Relaxed structures from a DFT study of an O vacancy near the interface of nitrided SiO2 on the polar faces of 4H-SiC

They can include metastable forms and reference structures, such as a clean host or a free molecule. Learned potentials proposed many of the starting structures, and made any amorphous part.

A periodic cell (C166H6N26O123Si244, charge -1, net moment 1 μB), relaxed in HSE06:
565
Lattice="10.6704 11.089 0 -11.524 11.089 0 -0.4669 -0.38 26.8402" pbc="T T T"
C -3.534 11.788 0.564
C 7.562 11.788 0.56
C 3.286 7.292 0.712
C 0.199 7.948 0.709
C -9.492 13.152 0.728
C 1.603 13.151 0.736
C 2.858 18.38 0.71
C -0.225 19.033 0.696
C -0.969 2.938 0.823
C -4.764 6.516 0.773
C -1.395 14.028 0.824
C -5.187 17.605 0.765
C 1.213 5.061 0.887
N -2.724 8.787 0.917
N 8.374 8.786 0.912
N -5.692 9.566 0.897
N 5.405 9.566 0.896
N -0.553 10.97 0.927
N 10.544 10.969 0.921
C 0.787 16.147 0.888
N -1.851 5.824 1.038
N -8.646 10.249 0.966
N 2.45 10.25 0.971
N -6.516 12.465 0.951
N 4.58 12.466 0.952
N -4.428 14.696 0.997
N 6.668 14.697 0.998
N -7.33 15.373 0.999
N 3.767 15.373 1.002
N -2.277 16.912 1.033
Si -6.073 7.854 1.308
Si 5.025 7.854 1.305
Si -1.053 9.289 1.325
Si -3.994 10.007 1.28
Si 7.103 10.007 1.277
Si -1.794 12.222 1.332
Si 9.302 12.222 1.328
Si -1.478 20.376 1.317
Si 0.765 3.333 1.443
Si 2.945 5.518 1.447
Si -3.053 7.076 1.425
Si 1.99 8.55 1.354
Si -6.958 10.758 1.388
Si 4.138 10.758 1.388
Si -9.946 11.414 1.377
Si 1.15 11.413 1.383
Si -4.841 12.99 1.371
Si 6.256 12.991 1.371
Si -7.763 13.678 1.384
Si 3.333 13.678 1.388
Si 0.338 14.421 1.447
Si 2.518 16.606 1.448
Si -3.479 18.165 1.423
Si 1.563 19.639 1.351
Si -2.322 4.136 1.456
Si -0.162 6.251 1.491
Si -2.749 15.224 1.455
Si -5.682 15.867 1.456
Si 5.415 15.866 1.462
Si -0.589 17.338 1.487
C -6.106 7.774 3.218
C 4.993 7.774 3.215
C 1.991 8.497 3.247
C -0.974 9.24 3.231
C -3.969 10.03 3.205
C 7.129 10.03 3.201
C -1.841 12.223 3.232
C 9.256 12.222 3.229
C 1.564 19.586 3.245
C -1.398 20.327 3.225
C 0.746 3.333 3.307
C -2.266 4.087 3.318
C 2.882 5.564 3.311
C -0.121 6.288 3.338
C -3.121 7.057 3.297
C -6.956 10.733 3.27
C 4.142 10.734 3.27
C -9.946 11.468 3.264
C 1.151 11.468 3.269
C -4.813 12.944 3.259
C 6.284 12.945 3.259
C -7.811 13.68 3.276
C 3.286 13.68 3.279
C 0.319 14.423 3.311
C -2.693 15.177 3.318
C -5.668 15.918 3.319
C 5.429 15.917 3.323
C 2.455 16.654 3.313
C -0.547 17.377 3.335
C -3.546 18.146 3.294
Si 0.299 1.605 3.897
Si 2.454 3.829 3.925
Si -0.55 4.56 3.936
Si -3.541 5.329 3.938
Si 4.583 6.064 3.918
Si 1.59 6.787 3.923
Si -1.41 7.539 3.921
Si -4.4 8.299 3.877
Si 6.698 8.299 3.873
Si -7.389 9.006 3.88
Si 3.708 9.006 3.878
Si 0.721 9.739 3.889
Si -2.261 10.487 3.863
Si 8.838 10.487 3.859
Si -5.248 11.23 3.895
Si 5.85 11.23 3.893
Si -8.238 11.959 3.906
Si 2.86 11.959 3.908
Si -0.128 12.694 3.9
Si -3.117 13.442 3.905
Si 7.98 13.441 3.904
Si -6.097 14.178 3.911
Si 5 14.178 3.914
Si 2.027 14.919 3.928
Si -0.977 15.65 3.937
Si -3.968 16.418 3.935
Si 4.156 17.153 3.922
Si 1.163 17.876 3.923
Si -1.836 18.628 3.918
Si 0.294 20.828 3.886
C 0.3 1.606 5.785
C 2.448 3.834 5.804
C -0.548 4.568 5.811
C -3.54 5.325 5.814
C 4.581 6.064 5.8
C 1.588 6.791 5.807
C -1.411 7.538 5.803
C -4.403 8.283 5.781
C 6.695 8.284 5.777
C -7.387 9.004 5.783
C 3.711 9.004 5.781
C 0.726 9.737 5.782
C -2.262 10.48 5.765
C 8.837 10.48 5.761
C -5.248 11.227 5.792
C 5.85 11.227 5.79
C -8.234 11.962 5.795
C 2.863 11.963 5.797
C -0.127 12.697 5.788
C -3.112 13.44 5.794
C 7.986 13.44 5.792
C -6.091 14.182 5.796
C 5.006 14.182 5.799
C 2.021 14.924 5.808
C -0.975 15.658 5.812
C -3.966 16.414 5.811
C 4.154 17.153 5.805
C 1.161 17.88 5.809
C -1.836 18.627 5.801
C 0.3 20.825 5.78
Si 0.737 3.334 6.413
Si -2.263 4.084 6.412
Si 2.877 5.563 6.418
Si -0.128 6.304 6.415
Si -3.119 7.051 6.427
Si -6.103 7.784 6.426
Si 4.995 7.785 6.421
Si 2.008 8.514 6.427
Si -0.98 9.259 6.419
Si -3.969 9.999 6.415
Si 7.13 9.999 6.411
Si -6.956 10.728 6.42
Si 4.142 10.729 6.417
Si -9.942 11.459 6.403
Si 1.154 11.459 6.404
Si -1.834 12.198 6.402
Si 9.264 12.198 6.398
Si -4.817 12.948 6.423
Si 6.281 12.949 6.423
Si -7.795 13.688 6.415
Si 3.302 13.689 6.418
Si 0.31 14.424 6.416
Si -2.69 15.173 6.413
Si -5.671 15.913 6.425
Si 5.426 15.913 6.43
Si 2.45 16.652 6.423
Si -0.555 17.394 6.416
Si -3.545 18.14 6.423
Si 1.581 19.602 6.429
Si -1.406 20.347 6.416
C -1.406 1.104 8.274
C 0.738 3.336 8.289
C -2.269 4.09 8.28
C -5.248 4.822 8.315
C 2.881 5.562 8.29
C -0.132 6.31 8.286
C -3.115 7.046 8.315
C -6.103 7.778 8.315
C 4.995 7.779 8.307
C -9.09 8.511 8.324
C 2.007 8.513 8.319
C -0.977 9.262 8.307
C -3.969 9.995 8.306
C 7.129 9.996 8.301
C -6.956 10.726 8.313
C 4.143 10.729 8.308
C -9.938 11.453 8.28
C 1.157 11.455 8.28
C -1.833 12.192 8.277
C -4.816 12.951 8.309
C 6.282 12.953 8.308
C -7.788 13.691 8.289
C 3.308 13.694 8.293
C 0.311 14.426 8.294
C -2.695 15.178 8.282
C -5.673 15.91 8.309
C 2.453 16.652 8.298
C -0.559 17.399 8.29
C -3.541 18.135 8.312
C -1.403 20.35 8.307
Si -1.003 2.839 8.865
Si -3.963 3.594 8.939
Si 1.166 5.097 8.885
Si -1.827 5.805 8.934
Si -4.822 6.547 8.949
Si -2.682 8.773 8.945
Si 5.422 9.496 8.944
Si -11.638 10.985 8.935
Si -0.541 10.983 8.94
Si -3.535 11.718 8.938
Si 7.562 11.719 8.934
Si -6.525 12.455 8.94
Si 4.573 12.457 8.939
Si -9.487 13.167 8.886
Si 1.61 13.167 8.889
Si -1.43 13.926 8.868
Si -4.391 14.682 8.936
Si -7.376 15.415 8.944
Si 0.739 16.186 8.892
Si -2.254 16.894 8.934
Si -5.25 17.636 8.943
Si -3.11 19.862 8.939
Si -7.807 7.28 8.96
Si 3.291 7.28 8.952
Si 0.293 8.023 8.952
Si -5.674 9.495 8.951
Si -8.666 10.236 8.956
Si 2.432 10.239 8.951
Si 3.719 15.417 8.952
Si -0.133 19.111 8.953
C -1.011 2.836 10.71
C 1.17 5.108 10.738
C -9.475 13.156 10.742
C 1.622 13.156 10.746
C -1.437 13.923 10.714
C 0.741 16.198 10.749
C -3.954 3.6 10.829
C -1.822 5.802 10.828
C -4.819 6.546 10.841
C 3.284 7.271 10.848
C -2.679 8.78 10.834
C -5.68 9.483 10.848
C 5.417 9.485 10.839
C -11.63 10.993 10.836
C -0.533 10.991 10.841
C -3.532 11.722 10.831
C 7.564 11.724 10.827
C -6.528 12.454 10.83
C 4.57 12.459 10.828
C -4.382 14.686 10.826
C -7.37 15.415 10.843
C -2.249 16.89 10.832
C -5.246 17.634 10.833
C -3.107 19.869 10.829
C -7.815 7.271 10.864
C 0.282 8.019 10.851
C -8.671 10.229 10.863
C 2.428 10.236 10.85
C 3.722 15.419 10.856
C -0.146 19.107 10.858
Si 0.735 3.338 11.137
Si 0.308 14.423 11.141
Si -1.385 1.147 11.433
Si -2.226 4.068 11.441
Si -3.101 7.048 11.44
Si 7.12 10.002 11.449
Si -1.811 12.23 11.44
Si -4.821 12.962 11.438
Si 6.276 12.965 11.438
Si -2.656 15.152 11.436
Si -3.533 18.138 11.431
Si -5.229 4.823 11.481
Si 2.85 5.539 11.475
Si -0.116 6.277 11.485
Si -6.108 7.751 11.497
Si 4.986 7.752 11.487
Si -9.111 8.496 11.486
Si 1.989 8.504 11.471
Si -0.974 9.278 11.485
Si -3.973 9.999 11.458
Si -6.954 10.726 11.461
Si 4.142 10.73 11.454
Si -9.932 11.486 11.501
Si 1.166 11.482 11.505
Si -7.816 13.691 11.456
Si 3.28 13.691 11.46
Si -5.657 15.911 11.473
Si 2.42 16.63 11.491
Si -0.546 17.366 11.488
Si -1.405 20.372 11.472
C 0.734 3.332 12.857
C 0.309 14.417 12.863
C -1.367 1.173 13.327
C -3.092 7.058 13.299
C 1.977 8.501 13.332
C -3.983 10.01 13.341
C 7.111 10.012 13.332
C -6.958 10.712 13.348
C 4.142 10.72 13.336
C -1.794 12.258 13.336
C -4.838 12.974 13.304
C 6.261 12.978 13.303
C -3.524 18.15 13.292
C -2.187 4.055 13.355
C -5.191 4.832 13.39
C 2.834 5.498 13.388
C -0.117 6.253 13.415
C -6.126 7.721 13.416
C 4.97 7.723 13.401
C -9.129 8.485 13.369
C -0.981 9.307 13.391
C -7.833 13.702 13.359
C 3.263 13.703 13.365
C -2.618 15.138 13.35
C -5.615 15.922 13.383
C 2.397 16.592 13.425
C -0.555 17.341 13.438
C -1.412 20.404 13.379
C -9.93 11.507 13.482
C 1.167 11.503 13.49
Si 0.363 1.848 13.883
Si -2.685 2.364 13.918
Si 2.213 3.745 13.868
Si -0.36 4.394 13.9
Si -3.43 5.335 13.93
Si -7.412 8.983 13.926
Si 3.682 8.989 13.915
Si 8.802 10.559 13.936
Si -5.265 11.251 13.941
Si 5.829 11.255 13.935
Si -0.064 12.926 13.888
Si -3.115 13.446 13.92
Si 1.786 14.824 13.878
Si -0.798 15.47 13.89
Si -3.859 16.422 13.914
Si -1.847 18.674 13.95
Si 4.545 5.963 14.04
Si 1.587 6.749 14.05
Si -1.405 7.57 13.968
Si -4.389 8.262 13.97
Si 6.696 8.265 13.958
Si -2.287 10.548 13.955
Si -8.188 11.982 13.995
Si 2.909 11.977 13.996
Si -6.103 14.219 13.981
Si 4.997 14.218 13.987
Si -6.544 5.958 14.055
Si -10.38 9.747 14.06
Si 0.727 9.73 14.081
Si 1.14 17.823 14.079
C 0.75 3.298 15.169
C 0.31 14.39 15.175
H -4.38 8.263 15.449
H 6.712 8.261 15.437
O -3.167 5.461 15.536
O -7.618 8.945 15.547
O 3.497 8.977 15.529
O -3.559 16.547 15.525
O -2.705 2.19 15.555
O -2.553 10.747 15.583
O 8.55 10.741 15.569
O -7.884 12.062 15.618
O 3.216 12.065 15.616
O -3.138 13.287 15.559
O 4.561 5.673 15.677
N -1.578 7.743 15.673
N -5.225 11.508 15.681
N 5.875 11.504 15.676
N -6.154 14.196 15.741
N 4.949 14.192 15.747
O 4.111 16.752 15.691
N -2.018 18.871 15.662
N 1.68 6.813 15.757
N 0.759 9.407 15.814
N 0.303 20.522 15.805
N 1.203 17.892 15.858
Si 7.494 11.847 16.178
Si -3.604 11.851 16.186
H 0.746 3.287 16.255
Si -8.974 8.447 16.282
Si 2.156 8.387 16.26
Si -6.47 12.561 16.281
Si 4.63 12.553 16.282
H 0.295 14.362 16.262
Si -2.078 6.278 16.439
Si -2.532 17.414 16.422
O -0.752 5.379 16.666
Si -0.527 8.646 16.71
Si -6.513 15.589 16.723
Si 4.581 15.577 16.734
O -1.161 16.54 16.691
Si -1.049 19.871 16.689
Si 0.762 5.997 17.221
Si 0.182 17.355 17.173
O -4.995 5.172 17.719
O 0.151 7.528 17.666
O -5.391 16.265 17.692
O -3.295 17.858 17.745
O -0.401 18.779 17.715
O -2.867 6.733 17.752
O 2.655 8.387 17.782
O -8.529 8.455 17.811
O -3.615 11.968 17.765
O 7.487 11.959 17.757
O -7.582 15.023 17.843
O 3.483 15 17.828
O -1.749 20.787 17.824
O -1.227 9.558 17.857
O -6.622 12.607 17.895
O 4.475 12.598 17.897
Si -4.215 6.338 18.523
Si -4.643 17.431 18.515
O 0.725 16.754 18.603
O -5.125 7.676 18.677
O 5.968 7.663 18.698
Si 3.544 13.65 18.737
Si -7.519 13.677 18.749
O 0.301 0.65 18.813
O -0.186 11.705 18.843
O 2.063 13.039 18.917
O -8.999 13.077 18.963
Si -1.073 10.39 19.218
Si 10.018 10.485 19.21
Si 2.46 8.808 19.313
O -5.098 10.342 19.294
O 6.047 10.321 19.297
O 2.043 10.38 19.302
Si -3.894 11.434 19.253
Si 7.193 11.467 19.256
Si -8.631 8.858 19.355
O -9.012 10.426 19.407
Si 1.282 11.782 19.532
Si -9.794 11.835 19.57
Si -5.561 8.833 19.719
Si 5.525 8.833 19.727
O -2.546 10.721 19.721
O 8.585 10.867 19.771
Si 0.669 6.304 19.933
O -4.077 16.88 19.918
O -3.702 5.807 19.951
O -7.15 8.749 19.973
O 3.943 8.794 19.967
Si 0.251 17.469 20.022
O -1.017 6.238 20.149
O 1.445 7.813 20.068
O 6.952 12.799 20.128
O -1.383 17.291 20.124
O 0.996 18.929 20.081
O -4.065 12.766 20.15
O 4.14 13.847 20.219
O -6.893 13.867 20.218
O -0.385 9.795 20.596
O -0.807 20.923 20.561
Si -2.317 5.507 20.749
Si -2.72 16.584 20.745
O -2.209 3.869 20.828
O -2.594 14.957 20.851
O -4.871 8.477 21.127
O 6.203 8.459 21.14
O 1.026 11.92 21.142
O -10.116 11.978 21.165
Si -3.212 2.7 21.317
Si -3.596 13.771 21.335
O 1.115 5.701 21.429
O 0.76 16.762 21.395
Si -6.399 13.702 21.742
Si 4.67 13.684 21.732
Si -10.897 10.705 21.825
Si 0.225 10.673 21.83
O -4.97 14.455 21.878
O 6.083 14.46 21.873
O -3.452 10.41 22.169
O 7.615 10.404 22.152
O -6.093 12.167 22.18
O 4.99 12.153 22.174
O -2.964 17.183 22.217
O -2.563 6.041 22.252
O -2.493 1.831 22.488
Si -4.464 9.203 22.489
Si 6.609 9.2 22.495
O -2.878 12.924 22.517
O -7.535 14.227 22.749
O -0.581 0.08 22.767
O -9.846 9.943 22.798
O 1.261 9.921 22.825
O -0.972 11.177 22.774
O 3.547 14.203 22.758
Si 1.261 5.801 23.003
Si -2.53 11.42 23.012
Si 8.529 11.424 22.991
Si 0.858 16.865 22.998
O -5.746 9.815 23.254
O 5.339 9.814 23.273
O -3.753 8.134 23.42
O 7.343 8.143 23.424
O 1.828 4.391 23.549
Si -3.381 6.578 23.502
O 2.323 6.927 23.479
Si -6.228 11.319 23.548
O 1.394 15.449 23.527
Si -3.797 17.681 23.485
O 1.908 17.996 23.465
Si 4.857 11.322 23.553
O -4.726 5.7 23.7
O -5.132 16.79 23.687
O -0.107 6.129 23.794
O -0.525 17.202 23.753
O -7.785 11.285 23.895
O 3.303 11.297 23.908
Si 3.176 3.679 24.027
Si 2.745 14.75 24.034
Si -9.069 10.365 24.161
Si 2.033 10.357 24.181
O -2.885 11.105 24.579
O 8.185 11.104 24.56
O -6.53 7.324 24.712
O 4.575 7.318 24.703
O 4.195 4.682 24.785
Si -5.829 5.866 24.849
Si 5.285 5.866 24.841
O -2.486 6.529 24.831
Si -8.126 7.523 24.805
Si 2.978 7.524 24.809
O -5.371 11.944 24.794
O 5.714 11.958 24.795
O 3.741 15.779 24.783
O -2.888 17.618 24.801
O -8.571 9.05 24.93
O 2.557 9.057 24.96
Si -0.995 6.054 25.129
O -10.012 11.238 25.131
O -8.878 13.635 25.059
O 2.21 13.633 25.076
Si -1.404 17.136 25.109
O -0.049 2.177 25.235
O 1.085 11.227 25.151
O -0.478 13.256 25.238
O -2.82 2.359 25.371
O -3.248 13.45 25.375
O -1.137 4.474 25.508
Si -3.911 11.947 25.524
Si 7.177 11.951 25.519
O -1.548 15.56 25.491
Si 1.431 1.669 25.687
Si 0.999 12.747 25.699
Si -1.364 2.914 25.846
Si -1.789 14 25.847
O 2.098 17.806 26.149
O -0.734 18.228 26.143
O -5.012 5.864 26.235
O 2.535 6.713 26.153
O -0.319 7.146 26.161
O -5.419 16.962 26.227
H 0.785 4.691 26.638
H 0.36 15.773 26.639
